Relaxed surfaces of TaTiPd6 (P63/mmc)

Miller indices refer to the conventional cell with roughly a = 5.5 Å, c = 9.0 Å. A slab's termination, or an adsorbate's site, needn't be the most stable one. Unless it was free, the lattice is the bulk crystal's, which may come from another functional.

A (0001) slab (24 Pd, 4 Ta and 4 Ti atoms), relaxed in r2SCAN with the first 16 atoms held:
32
Lattice="5.5086 0 0 -2.7543 4.7706 0 0 0 30.8864" pbc="T T F"
Ta 0 0 12.018
Pd 2.754 0 12.018
Pd -1.377 2.385 12.018
Pd 1.377 2.385 12.018
Pd 1.371 0.792 14.301
Pd 4.137 0.792 14.301
Ti 0 3.18 14.301
Pd 2.754 3.187 14.301
Ta 0 0 16.585
Pd 2.754 0 16.585
Pd -1.377 2.385 16.585
Pd 1.377 2.385 16.585
Pd 0 1.584 18.869
Ti 2.754 1.59 18.869
Pd -1.383 3.979 18.869
Pd 1.383 3.979 18.869
Pd 2.754 0.019 7.398
Pd 1.394 2.376 7.398
Pd 4.115 2.376 7.398
Ta 0 0 7.65
Ti 2.754 1.59 9.464
Pd 0 1.587 9.751
Pd -1.38 3.977 9.751
Pd 1.38 3.977 9.751
Pd 2.754 0.008 21.136
Pd 1.384 2.381 21.136
Pd 4.125 2.381 21.136
Ta 0 0 21.263
Ti 0 3.18 23.238
Pd 1.358 0.784 23.414
Pd 4.151 0.784 23.414
Pd 2.754 3.203 23.414

A (10-10) slab (36 Pd, 6 Ta and 6 Ti atoms), relaxed in r2SCAN with the first 16 atoms held:
48
Lattice="5.5086 0 0 0 9.1351 0 0 0 28.4199" pbc="T T F"
Pd 1.371 2.284 12.221
Pd 4.137 2.284 12.221
Ta 0 0 13.012
Pd 2.754 0 13.012
Ta 0 4.568 13.012
Pd 2.754 4.568 13.012
Pd 1.371 6.851 13.804
Pd 4.137 6.851 13.804
Pd 0 2.284 14.596
Ti 2.754 2.284 14.603
Pd 1.377 0 15.398
Pd 4.131 0 15.398
Pd 1.377 4.568 15.398
Pd 4.131 4.568 15.398
Ti 0 6.851 16.193
Pd 2.754 6.851 16.199
Pd 1.383 2.284 7.415
Pd 4.126 2.284 7.415
Pd 0 0.042 8.215
Pd 0 4.526 8.215
Ta 2.754 0.105 8.388
Ta 2.754 4.462 8.388
Pd 1.409 6.851 8.898
Pd 4.1 6.851 8.898
Ti 0 2.284 9.575
Pd 2.754 2.284 9.878
Pd 1.37 4.576 10.639
Pd 4.139 4.576 10.639
Pd 1.37 9.127 10.639
Pd 4.139 9.127 10.639
Ti 2.754 6.851 11.137
Pd 0 6.851 11.39
Pd 1.38 2.284 17.017
Pd 4.129 2.284 17.017
Pd 0 0.004 17.757
Pd 0 4.564 17.757
Ta 2.754 0.036 17.934
Ta 2.754 4.532 17.934
Pd 1.382 6.851 18.535
Pd 4.127 6.851 18.535
Ti 0 2.284 19.373
Pd 2.754 2.284 19.501
Pd 1.382 0.024 20.172
Pd 4.127 0.024 20.172
Pd 1.382 4.543 20.172
Pd 4.127 4.543 20.172
Ti 2.754 6.851 20.7
Pd 0 6.851 20.86

A (10-11) slab (36 Pd, 6 Ta and 6 Ti atoms), relaxed in r2SCAN with the first 16 atoms held:
48
Lattice="5.5086 0 0 2.7543 10.3057 0 0 0 26.1794" pbc="T T F"
Ti 2.754 2.393 11.679
Pd 5.509 2.389 11.685
Pd 1.377 4.785 12.031
Pd 4.131 4.785 12.031
Ta 2.754 9.938 12.031
Pd 5.509 9.938 12.031
Pd 2.754 7.18 12.378
Ti 5.509 7.177 12.383
Pd 1.371 1.29 13.79
Pd 4.137 1.29 13.79
Pd 2.754 3.681 14.145
Ta 5.509 3.681 14.145
Pd 4.131 8.834 14.145
Pd 6.886 8.834 14.145
Pd 4.137 6.072 14.501
Pd 6.88 6.072 14.501
Pd 2.754 4.605 7.45
Ti 5.509 4.68 7.63
Pd 5.509 1.885 7.801
Pd 4.125 7.016 7.756
Pd 6.892 7.016 7.756
Ta 2.754 1.828 7.932
Pd 5.509 9.474 8.129
Ti 2.754 9.379 8.162
Pd 1.384 3.51 9.555
Pd 4.125 3.51 9.555
Ta 2.754 5.974 9.757
Pd 1.372 0.741 9.906
Pd 4.137 0.741 9.906
Pd 5.509 5.917 9.934
Pd 4.124 8.306 10.254
Pd 6.893 8.306 10.254
Pd 2.754 0.144 15.888
Ti 5.509 0.11 16.122
Pd 1.369 2.525 16.219
Pd 4.139 2.525 16.219
Pd 2.754 7.742 16.25
Ta 5.509 7.639 16.384
Pd 5.509 4.896 16.584
Ti 2.754 4.947 16.867
Pd 4.124 9.357 18.07
Pd 6.893 9.357 18.07
Ta 2.754 1.419 18.17
Pd 4.128 6.543 18.323
Pd 6.889 6.543 18.323
Pd 5.509 1.382 18.376
Pd 1.395 3.722 18.679
Pd 4.113 3.722 18.679

A (20-21) slab (60 Pd, 10 Ta and 10 Ti atoms), relaxed in r2SCAN with the first 28 atoms held:
80
Lattice="5.5086 0 0 2.7543 18.8827 0 0 0 26.4395" pbc="T T F"
Pd 1.383 5.224 11.101
Pd 4.126 5.224 11.101
Pd 2.754 14.663 11.111
Ti 5.509 14.664 11.104
Pd 1.377 2.612 12.066
Pd 4.131 2.612 12.066
Ta 2.754 12.053 12.066
Pd 5.509 12.053 12.066
Pd 1.371 -0.001 13.031
Pd 4.137 -0.001 13.031
Pd 2.754 9.443 13.021
Ti 5.509 9.441 13.027
Pd 1.377 7.031 13.22
Pd 4.131 7.031 13.22
Ta 2.754 16.472 13.22
Pd 5.509 16.472 13.22
Ti 2.754 4.62 13.412
Pd 5.509 4.619 13.418
Pd 4.126 14.063 13.409
Pd 6.891 14.063 13.409
Pd 2.754 2.009 14.374
Ta 5.509 2.009 14.374
Pd 4.131 11.45 14.374
Pd 6.886 11.45 14.374
Pd 1.371 8.838 15.339
Pd 4.137 8.838 15.339
Pd 2.754 18.282 15.329
Ti 5.509 18.28 15.335
Pd 1.363 3.895 7.556
Pd 4.146 3.895 7.556
Pd 1.37 1.175 8.383
Pd 4.139 1.175 8.383
Pd 5.509 10.646 8.523
Pd 1.387 8.238 8.607
Pd 4.122 8.238 8.607
Pd 2.754 17.709 8.603
Pd 2.754 5.893 8.725
Ti 2.754 10.681 8.71
Ti 5.509 5.77 8.823
Ta 5.509 17.712 8.807
Pd 4.168 15.356 8.869
Pd 6.849 15.356 8.869
Ta 2.754 3.258 9.653
Pd 4.12 12.686 9.75
Pd 6.897 12.686 9.75
Pd 5.509 3.172 9.791
Ti 5.509 0.586 10.508
Pd 2.754 0.619 10.738
Ta 2.754 7.637 10.771
Pd 4.131 10.028 10.771
Pd 6.886 10.028 10.771
Pd 5.509 7.622 10.939
Pd 4.118 17.088 10.959
Pd 6.899 17.088 10.959
Pd 2.754 6.414 15.511
Pd 4.129 15.886 15.512
Pd 6.888 15.886 15.512
Pd 1.371 4.026 15.722
Pd 4.138 4.026 15.722
Ta 5.509 6.429 15.687
Pd 5.509 13.475 15.671
Ti 2.754 13.448 15.933
Pd 1.371 1.421 16.635
Pd 4.137 1.421 16.635
Ta 5.509 10.916 16.637
Pd 2.754 10.674 16.822
Ti 2.754 8.106 17.482
Pd 5.509 8.263 17.641
Ta 5.509 15.202 17.658
Pd 4.155 17.663 17.698
Pd 6.862 17.663 17.698
Pd 2.754 15.256 17.835
Pd 1.366 5.83 17.874
Pd 4.142 5.83 17.874
Pd 2.754 3.33 18.045
Ti 5.509 3.388 17.979
Pd 4.128 12.82 17.998
Pd 6.889 12.82 17.998
Ta 2.754 0.781 18.737
Pd 5.509 0.947 18.927
